Relaxed structures from a DFT study of CH3C(CH)N adsorbed on Co/Si-terminated CoSi(100)

They can include metastable forms and reference structures, such as a clean host or a free molecule. Learned potentials proposed many of the starting structures, and made any amorphous part.

A slab (C3Co48H4NSi48), relaxed in rev-vdW-DF2 with the first 48 atoms held:
104
Lattice="12.4992 0 0 -3.1248 9.3744 0 0 0 25" pbc="T T F"
Co 0 2.219 6
Co 6.25 2.219 6
Co 3.125 5.344 6
Co 9.374 5.344 6
Co 0 8.469 6
Co 6.25 8.469 6
Si 0.983 0 6.055
Si 7.232 0 6.055
Si 4.107 3.125 6.055
Si 10.357 3.125 6.055
Si 0.983 6.25 6.055
Si 7.232 6.25 6.055
Si 4.687 0.58 6.874
Si 10.937 0.58 6.874
Co 2.468 1.562 6.929
Co 8.718 1.562 6.929
Si 1.562 3.704 6.874
Si 7.812 3.704 6.874
Co -0.657 4.687 6.929
Co 5.593 4.687 6.929
Si -1.562 6.829 6.874
Si 4.687 6.829 6.874
Co 2.468 7.812 6.929
Co 8.718 7.812 6.929
Co 4.687 2.468 8.21
Co 10.937 2.468 8.21
Co 1.562 5.593 8.21
Co 7.812 5.593 8.21
Co -1.562 8.718 8.21
Co 4.687 8.718 8.21
Si 0.58 1.562 8.264
Si 6.829 1.562 8.264
Si 3.704 4.687 8.264
Si 9.954 4.687 8.264
Si 0.58 7.812 8.264
Si 6.829 7.812 8.264
Co 5.344 0 9.139
Co 11.594 0 9.139
Si 3.125 0.983 9.084
Si 9.374 0.983 9.084
Co 2.219 3.125 9.139
Co 8.469 3.125 9.139
Si 0 4.107 9.084
Si 6.25 4.107 9.084
Co -0.906 6.25 9.139
Co 5.344 6.25 9.139
Si 3.125 7.232 9.084
Si 9.374 7.232 9.084
Co 0.009 2.214 10.418
Co 6.257 2.225 10.434
Co 9.389 5.345 10.415
Co 3.155 5.351 10.439
Co 0.021 8.469 10.429
Co 6.262 8.47 10.425
Si 0.989 0 10.485
Si 4.112 3.131 10.505
Si 10.354 3.125 10.487
Si 7.229 6.246 10.489
Si 0.987 6.255 10.477
Si 4.107 9.367 10.493
Si 4.691 0.587 11.311
Si 10.948 0.58 11.29
Co 2.491 1.54 11.302
Co 8.731 1.526 11.304
Si 1.56 3.688 11.298
Si 7.82 3.683 11.296
Co -0.65 4.66 11.3
Si -1.552 6.818 11.299
Si 4.716 6.815 11.335
Co 2.487 7.798 11.316
Co 8.741 7.791 11.301
Co 5.592 4.657 11.394
Co 10.98 2.488 12.6
Co 1.583 5.617 12.562
Co 7.86 5.584 12.568
Co -1.518 8.739 12.601
Co 4.709 8.732 12.62
Co 4.728 2.505 12.653
Si 0.603 1.544 12.811
Si 9.984 4.675 12.843
Si 6.898 7.863 12.79
Si 6.864 1.541 12.866
Si 3.699 4.648 12.937
Si 0.599 7.811 12.854
Co 2.174 3.046 13.41
Co 8.499 3.052 13.379
Co -0.909 6.198 13.397
Co 8.474 9.336 13.406
Si 9.471 0.939 13.466
Si 3.198 0.951 13.475
Si 0.088 4.078 13.466
Co 5.58 6.285 13.452
Si 9.474 7.194 13.464
Si 3.076 7.301 13.525
Co 2.183 9.367 13.453
Si 6.384 3.977 13.582
N 3.888 5.878 14.364
C 6.007 5.047 15.088
C 4.906 5.892 15.331
H 6.853 5.174 15.774
H 4.38 7.792 16.186
C 4.759 6.808 16.505
H 5.72 6.944 17.017
H 4.036 6.387 17.222

A slab (C3Co48H4NSi48), relaxed in rev-vdW-DF2 with the first 48 atoms held:
104
Lattice="12.4992 0 0 -3.1248 9.3744 0 0 0 25" pbc="T T F"
Co 0 2.219 6
Co 6.25 2.219 6
Co 3.125 5.344 6
Co 9.374 5.344 6
Co 0 8.469 6
Co 6.25 8.469 6
Si 0.983 0 6.055
Si 7.232 0 6.055
Si 4.107 3.125 6.055
Si 10.357 3.125 6.055
Si 0.983 6.25 6.055
Si 7.232 6.25 6.055
Si 4.687 0.58 6.874
Si 10.937 0.58 6.874
Co 2.468 1.562 6.929
Co 8.718 1.562 6.929
Si 1.562 3.704 6.874
Si 7.812 3.704 6.874
Co -0.657 4.687 6.929
Co 5.593 4.687 6.929
Si -1.562 6.829 6.874
Si 4.687 6.829 6.874
Co 2.468 7.812 6.929
Co 8.718 7.812 6.929
Co 4.687 2.468 8.21
Co 10.937 2.468 8.21
Co 1.562 5.593 8.21
Co 7.812 5.593 8.21
Co -1.562 8.718 8.21
Co 4.687 8.718 8.21
Si 0.58 1.562 8.264
Si 6.829 1.562 8.264
Si 3.704 4.687 8.264
Si 9.954 4.687 8.264
Si 0.58 7.812 8.264
Si 6.829 7.812 8.264
Co 5.344 0 9.139
Co 11.594 0 9.139
Si 3.125 0.983 9.084
Si 9.374 0.983 9.084
Co 2.219 3.125 9.139
Co 8.469 3.125 9.139
Si 0 4.107 9.084
Si 6.25 4.107 9.084
Co -0.906 6.25 9.139
Co 5.344 6.25 9.139
Si 3.125 7.232 9.084
Si 9.374 7.232 9.084
Co 0.01 2.22 10.425
Co 6.27 2.243 10.421
Co 3.139 5.349 10.4
Co 9.386 5.34 10.422
Co 0.007 8.452 10.427
Co 6.262 8.475 10.415
Si 7.232 0.009 10.48
Si 4.111 3.146 10.493
Si 10.36 3.132 10.494
Si 0.992 6.236 10.522
Si 7.221 6.245 10.501
Si -2.143 9.368 10.49
Si 4.68 0.565 11.279
Si 10.943 0.581 11.297
Co 2.474 1.538 11.295
Co 8.733 1.545 11.306
Si 1.58 3.703 11.301
Si 7.83 3.701 11.297
Co -0.619 4.665 11.316
Si -1.557 6.813 11.306
Si 4.663 6.838 11.302
Co 2.474 7.781 11.329
Co 8.733 7.778 11.307
Co 5.555 4.709 11.414
Co 4.731 2.45 12.573
Co 10.97 2.498 12.611
Co 7.835 5.59 12.614
Co -1.531 8.729 12.612
Co 4.714 8.748 12.572
Co 1.689 5.597 12.683
Si 0.598 1.54 12.824
Si 9.971 4.679 12.84
Si 6.881 7.855 12.788
Si 6.866 1.53 12.861
Si 0.597 7.793 12.859
Si 3.779 4.605 13.049
Si 3.199 0.942 13.448
Co 2.186 3.044 13.399
Co 8.46 3.074 13.418
Co -0.912 6.191 13.411
Co 8.464 9.331 13.405
Co 2.18 9.353 13.384
Si 9.46 0.951 13.474
Si 6.358 3.98 13.521
Si 0.099 4.072 13.472
Co 5.4 6.378 13.463
Si 9.458 7.187 13.476
Si 3.108 7.26 13.608
N 4.982 4.779 14.518
C 4.264 6.978 15.082
C 5.035 5.84 15.413
H 4.447 7.871 15.69
H 6.939 5.336 16.269
C 5.968 5.749 16.581
H 6.127 6.734 17.039
H 5.544 5.073 17.341

A slab (C3Co48H4NSi48), relaxed in rev-vdW-DF2 with the first 48 atoms held:
104
Lattice="12.4992 0 0 -3.1248 9.3744 0 0 0 25" pbc="T T F"
Co 0 2.219 6
Co 6.25 2.219 6
Co 3.125 5.344 6
Co 9.374 5.344 6
Co 0 8.469 6
Co 6.25 8.469 6
Si 0.983 0 6.055
Si 7.232 0 6.055
Si 4.107 3.125 6.055
Si 10.357 3.125 6.055
Si 0.983 6.25 6.055
Si 7.232 6.25 6.055
Si 4.687 0.58 6.874
Si 10.937 0.58 6.874
Co 2.468 1.562 6.929
Co 8.718 1.562 6.929
Si 1.562 3.704 6.874
Si 7.812 3.704 6.874
Co -0.657 4.687 6.929
Co 5.593 4.687 6.929
Si -1.562 6.829 6.874
Si 4.687 6.829 6.874
Co 2.468 7.812 6.929
Co 8.718 7.812 6.929
Co 4.687 2.468 8.21
Co 10.937 2.468 8.21
Co 1.562 5.593 8.21
Co 7.812 5.593 8.21
Co -1.562 8.718 8.21
Co 4.687 8.718 8.21
Si 0.58 1.562 8.264
Si 6.829 1.562 8.264
Si 3.704 4.687 8.264
Si 9.954 4.687 8.264
Si 0.58 7.812 8.264
Si 6.829 7.812 8.264
Co 5.344 0 9.139
Co 11.594 0 9.139
Si 3.125 0.983 9.084
Si 9.374 0.983 9.084
Co 2.219 3.125 9.139
Co 8.469 3.125 9.139
Si 0 4.107 9.084
Si 6.25 4.107 9.084
Co -0.906 6.25 9.139
Co 5.344 6.25 9.139
Si 3.125 7.232 9.084
Si 9.374 7.232 9.084
Co 0.018 2.223 10.42
Co 6.276 2.218 10.424
Co 3.129 5.346 10.413
Co 9.383 5.354 10.431
Co 0.011 8.47 10.42
Co 6.269 8.464 10.427
Si 0.982 0.006 10.488
Si 4.117 3.134 10.487
Si 10.361 3.135 10.49
Si 7.223 6.238 10.531
Si 0.981 6.256 10.485
Si 4.12 9.368 10.485
Si 4.698 0.575 11.297
Si 10.96 0.592 11.289
Co 2.496 1.549 11.297
Co 8.75 1.532 11.305
Si 1.569 3.703 11.296
Si 7.826 3.692 11.299
Co -0.64 4.668 11.307
Si -1.556 6.825 11.302
Si 4.686 6.814 11.315
Co 2.479 7.803 11.296
Co 5.607 4.663 11.354
Co 8.695 7.783 11.363
Co 4.748 2.478 12.591
Co 11.01 2.507 12.604
Co 1.591 5.628 12.592
Co 4.737 8.726 12.601
Co -1.483 8.766 12.587
Co 7.892 5.554 12.657
Si 6.881 1.521 12.841
Si 0.649 1.588 12.836
Si 3.711 4.693 12.788
Si 0.623 7.81 12.829
Si 10.011 4.672 12.866
Si 6.869 7.965 12.951
Co 11.653 0.019 13.389
Co 8.509 3.046 13.386
Co 2.233 3.092 13.397
Co -0.894 6.213 13.405
Co 2.209 9.341 13.423
Si 3.229 0.974 13.466
Si 9.5 0.975 13.486
Si 6.366 3.912 13.53
Si 0.112 4.086 13.478
Co 5.181 6.234 13.52
Si 3.154 7.23 13.477
Si 9.548 7.248 13.467
N 7.061 6.596 14.087
C 5.749 4.884 15.017
C 6.312 6.167 15.187
H 5.065 4.486 15.772
H 6.056 8.104 16.082
C 6.196 7.056 16.386
H 5.356 6.748 17.022
H 7.124 7.001 16.98

A slab (C3Co48H4NSi48), relaxed in rev-vdW-DF2 with the first 48 atoms held:
104
Lattice="12.4992 0 0 -3.1248 9.3744 0 0 0 25" pbc="T T F"
Co 0 2.219 6
Co 6.25 2.219 6
Co 3.125 5.344 6
Co 9.374 5.344 6
Co 0 8.469 6
Co 6.25 8.469 6
Si 0.983 0 6.055
Si 7.232 0 6.055
Si 4.107 3.125 6.055
Si 10.357 3.125 6.055
Si 0.983 6.25 6.055
Si 7.232 6.25 6.055
Si 4.687 0.58 6.874
Si 10.937 0.58 6.874
Co 2.468 1.562 6.929
Co 8.718 1.562 6.929
Si 1.562 3.704 6.874
Si 7.812 3.704 6.874
Co -0.657 4.687 6.929
Co 5.593 4.687 6.929
Si -1.562 6.829 6.874
Si 4.687 6.829 6.874
Co 2.468 7.812 6.929
Co 8.718 7.812 6.929
Co 4.687 2.468 8.21
Co 10.937 2.468 8.21
Co 1.562 5.593 8.21
Co 7.812 5.593 8.21
Co -1.562 8.718 8.21
Co 4.687 8.718 8.21
Si 0.58 1.562 8.264
Si 6.829 1.562 8.264
Si 3.704 4.687 8.264
Si 9.954 4.687 8.264
Si 0.58 7.812 8.264
Si 6.829 7.812 8.264
Co 5.344 0 9.139
Co 11.594 0 9.139
Si 3.125 0.983 9.084
Si 9.374 0.983 9.084
Co 2.219 3.125 9.139
Co 8.469 3.125 9.139
Si 0 4.107 9.084
Si 6.25 4.107 9.084
Co -0.906 6.25 9.139
Co 5.344 6.25 9.139
Si 3.125 7.232 9.084
Si 9.374 7.232 9.084
Co 0.003 2.21 10.416
Co 6.269 2.213 10.415
Co 3.142 5.34 10.446
Co 9.385 5.342 10.426
Co 0.013 8.48 10.434
Co 6.257 8.463 10.426
Si 7.238 0.002 10.486
Si 4.12 3.101 10.457
Si 10.358 3.124 10.496
Si 7.233 6.249 10.491
Si 0.986 6.27 10.482
Si -2.144 9.372 10.499
Si 4.688 0.578 11.302
Si 10.939 0.57 11.302
Co 8.738 1.538 11.308
Co 2.47 1.558 11.332
Si 1.556 3.678 11.295
Si 7.821 3.695 11.301
Co -0.642 4.661 11.305
Co 5.613 4.657 11.302
Si -1.555 6.817 11.306
Si 4.69 6.826 11.331
Co 2.49 7.805 11.328
Co 8.732 7.784 11.31
Co 4.731 2.489 12.594
Co 10.997 2.494 12.62
Co 1.586 5.585 12.553
Co 7.856 5.609 12.61
Co -1.519 8.726 12.62
Co 4.765 8.776 12.621
Si 3.714 4.569 12.684
Si 0.609 1.532 12.842
Si 6.864 1.578 12.837
Si 6.86 7.781 12.841
Si 9.988 4.681 12.855
Si 0.617 7.817 12.879
Co 8.474 3.081 13.401
Co -0.897 6.196 13.416
Co 5.367 6.192 13.437
Co 8.459 9.318 13.401
Co 5.293 0.052 13.451
Si 3.185 0.951 13.501
Si 9.485 0.961 13.481
Co 2.211 3.042 13.506
Si 0.087 4.073 13.473
Si 6.357 4.061 13.482
Si 9.471 7.187 13.47
Si 3.216 7.497 13.545
N 3.355 5.799 14.06
C 2.5 3.893 15.198
C 3.025 5.137 15.298
H 2.26 3.363 16.128
C 3.352 5.902 16.544
H 4.429 6.138 16.6
H 2.809 6.864 16.567
H 3.073 5.327 17.435

A slab (C3Co48H4NSi48), relaxed in rev-vdW-DF2 with the first 48 atoms held:
104
Lattice="12.4992 0 0 -3.1248 9.3744 0 0 0 25" pbc="T T F"
Co 0 2.219 6
Co 6.25 2.219 6
Co 3.125 5.344 6
Co 9.374 5.344 6
Co 0 8.469 6
Co 6.25 8.469 6
Si 0.983 0 6.055
Si 7.232 0 6.055
Si 4.107 3.125 6.055
Si 10.357 3.125 6.055
Si 0.983 6.25 6.055
Si 7.232 6.25 6.055
Si 4.687 0.58 6.874
Si 10.937 0.58 6.874
Co 2.468 1.562 6.929
Co 8.718 1.562 6.929
Si 1.562 3.704 6.874
Si 7.812 3.704 6.874
Co -0.657 4.687 6.929
Co 5.593 4.687 6.929
Si -1.562 6.829 6.874
Si 4.687 6.829 6.874
Co 2.468 7.812 6.929
Co 8.718 7.812 6.929
Co 4.687 2.468 8.21
Co 10.937 2.468 8.21
Co 1.562 5.593 8.21
Co 7.812 5.593 8.21
Co -1.562 8.718 8.21
Co 4.687 8.718 8.21
Si 0.58 1.562 8.264
Si 6.829 1.562 8.264
Si 3.704 4.687 8.264
Si 9.954 4.687 8.264
Si 0.58 7.812 8.264
Si 6.829 7.812 8.264
Co 5.344 0 9.139
Co 11.594 0 9.139
Si 3.125 0.983 9.084
Si 9.374 0.983 9.084
Co 2.219 3.125 9.139
Co 8.469 3.125 9.139
Si 0 4.107 9.084
Si 6.25 4.107 9.084
Co -0.906 6.25 9.139
Co 5.344 6.25 9.139
Si 3.125 7.232 9.084
Si 9.374 7.232 9.084
Co 0.011 2.216 10.418
Co 6.266 2.221 10.435
Co 3.14 5.347 10.425
Co 9.391 5.342 10.419
Co 0.008 8.462 10.418
Co 6.277 8.488 10.415
Si 7.237 0.013 10.505
Si 4.111 3.132 10.476
Si 10.35 3.116 10.5
Si 0.984 6.246 10.494
Si 7.237 6.256 10.483
Si -2.142 9.373 10.49
Si 4.696 0.558 11.317
Si 10.947 0.574 11.304
Co 2.481 1.539 11.299
Si 1.568 3.695 11.296
Si 7.827 3.711 11.307
Co -0.639 4.66 11.307
Co 5.61 4.676 11.297
Si -1.553 6.818 11.296
Si 4.705 6.818 11.29
Co 2.473 7.797 11.329
Co 8.738 7.784 11.306
Co 8.697 1.546 11.42
Co 4.702 2.485 12.575
Co 10.982 2.487 12.605
Co 1.609 5.601 12.617
Co 7.862 5.616 12.593
Co -1.502 8.736 12.609
Co 4.745 8.677 12.574
Si 0.613 1.558 12.838
Si 9.987 4.671 12.822
Si 0.608 7.779 12.822
Si 6.825 1.665 12.898
Si 3.75 4.667 12.855
Si 6.869 7.816 12.867
Co 2.219 3.077 13.398
Co -0.912 6.195 13.402
Co 5.345 6.21 13.409
Co 8.511 9.318 13.392
Si 3.189 0.953 13.453
Si 0.095 4.058 13.464
Si 6.314 4.118 13.498
Si 3.224 7.138 13.462
Si 9.476 7.184 13.458
Co 2.225 9.255 13.466
Si 9.553 0.933 13.574
Co 8.444 3.174 13.558
N 6.547 0.838 14.524
C 8.669 1.767 15.025
C 7.473 1.045 15.423
H 9.338 2.102 15.831
C 7.348 0.451 16.795
H 4.94 8.993 16.899
H 6.334 0.068 16.964
H 7.599 1.194 17.567
